Computed properties of Sr8BiSb2AsBr4 (Pm)

This crystal was built from Sr2SbBr (R-3m; itself a constructed crystal) by making a 2 + 2 superlattice of Sb and Bi (10-10) planes ({211} on the underlying cubic axes), then replacing Bi by As, then replacing 50% of the As by Bi in an ordered pattern.

Method
HSE06: hybrid DFT (VASP), gave the structure
r2SCAN: meta-GGA DFT (VASP), relaxed for itself

Computing times, on virtual CPUs of a shared Intel Xeon server
Method | k-points | One run
HSE06 (VASP) | 3×2×1 | not given
r2SCAN (VASP) | 5×3×2 | not given
r2SCAN+D4 (VASP) | 5×3×2 | not given
TASK (GPAW) | 5×3×2 | 22 min on 8 CPUs
TPSSh (VASP) | 3×2×1 | not given
One run is the wall time to compute the 16-atom cell from scratch, at fixed geometry with those k-points, plus any analysis of its bands, orbitals and charges, which differs between methods. Semilocal runs correct the energies, forces and stresses of HSE06 (VASP) for a coarse k-mesh, and a single run's time leaves them out.

Spin-orbit coupling is left out of the properties listed below, though the crystal holds Bi and Sb. The formation energy's elemental references include the Br2 molecule. The HSE06 k-mesh is coarse, which can put its gap about 0.1 eV off.

Structure
The crystal is monoclinic (Pm). Its primitive cell in POSCAR format:
Sr8BiSb2AsBr4
1.0
-4.7445 0 0
0 -7.4609 -5.496
0 -7.5067 11.051
Br Sr Bi Sb As
4 8 1 2 1
Direct
0 0.9961 0.5056
0 0.5064 0.9904
0.5 0.2444 0.2593
0.5 0.7514 0.749
0 0.5085 0.2621
0 0.0319 0.755
0.5 0.7702 0.0067
0.5 0.2617 0.5177
0 0.4708 0.7417
0 0.983 0.2431
0.5 0.7284 0.4932
0.5 0.2461 0.9767
0 0.0106 0.9996
0 0.4946 0.5025
0.5 0.7447 0.2494
0.5 0.2511 0.7479

Stability
At 0 K, the machine-learned potential MACE-MPA-0 finds no imaginary vibration in a supercell of 32 atoms. Its HSE06 energy of mixing from Sr4SbAsBr2 and Sr4BiSbBr2 in the P21/m structure is +4 meV/atom.

Properties
Method | Band gap (eV) | Formation energy (eV/atom) | Volume per atom (Å³)
HSE06 | 1.41 | −1.634 | 36.68
r2SCAN | 1.19 | −1.754 | 36.43

In HSE06 the gap is direct in this ordered cell; the valence edge is mainly Bi p. TASK in the program GPAW disagrees on the band gap, giving 2.19 eV. LDA in the program VASP disagrees on the band gap, giving 0.61 eV.